Relaxed point defects in Ti17Ge16Ru25Rh6 (I-43m)

Each is one defect in a periodic cell, named by the atoms that it adds and removes. Nearby atoms may have rearranged, and its site needn't be the most stable one. Unless it was free, the lattice is the bulk crystal's, which may come from another functional.

One Ti vacancy (Ge16Rh6Ru25Ti16, net moment 3.5 μB), relaxed in r2SCAN:
63
Lattice="6.0544 6.0544 -6.0544 6.0544 6.0544 6.0544 6.0544 -6.0544 6.0544" pbc="T T T"
Ti 4.581 4.581 -4.581
Ru 3.045 3.045 -3.045
Ru 6.056 3.029 -3.029
Rh 6.054 6.054 -3.021
Ge 1.492 1.492 -1.492
Ti 4.551 1.527 -1.527
Ge 7.56 1.515 -1.515
Ge 4.539 4.539 -1.505
Ti 7.581 4.528 -1.504
Ge 7.57 7.57 -1.505
Rh 3.034 0 0
Ru 6.054 0 0
Rh 9.075 0 0
Ru 3.025 3.025 -0.001
Ru 6.054 3.027 0
Ru 9.084 3.025 0.001
Ru 6.054 6.054 0
Ru 9.082 6.054 0
Ru 9.084 9.084 -0.001
Ge 1.492 -1.492 1.492
Ti 4.551 -1.527 1.527
Ge 7.56 -1.515 1.515
Ti 1.474 1.474 1.474
Ge 4.549 1.515 1.515
Ti 7.558 1.527 1.527
Ge 10.617 1.492 1.492
Ti 4.528 4.528 1.504
Ge 7.57 4.539 1.505
Ti 10.582 4.551 1.527
Ti 7.581 7.581 1.504
Ge 10.594 7.56 1.515
Ru 3.045 -3.045 3.045
Ru 6.056 -3.029 3.029
Ru 3.025 -0.001 3.025
Ru 6.054 0 3.027
Ru 9.084 0.001 3.025
Ru 3.01 3.01 3.01
Ru 6.053 3.029 3.029
Ru 9.064 3.045 3.045
Ru 12.107 3.025 3.025
Rh 6.054 6.054 3.021
Ru 9.08 6.056 3.029
Ru 12.109 6.054 3.027
Ge 4.539 -1.505 4.539
Ti 7.581 -1.504 4.528
Ti 4.528 1.504 4.528
Ge 7.57 1.505 4.539
Ge 10.604 4.539 4.539
Ti 13.613 4.528 4.528
Ti 4.581 -4.581 4.581
Ti 10.582 1.527 4.551
Ge 4.562 4.562 4.562
Ti 7.528 4.581 4.581
Rh 6.054 -3.021 6.054
Ru 6.054 0 6.054
Ru 9.082 0 6.054
Rh 6.054 3.021 6.054
Ru 9.08 3.029 6.056
Ru 12.109 3.027 6.054
Ge 7.57 -1.505 7.57
Ti 7.581 1.504 7.581
Ge 10.594 1.515 7.56
Ru 9.084 -0.001 9.084
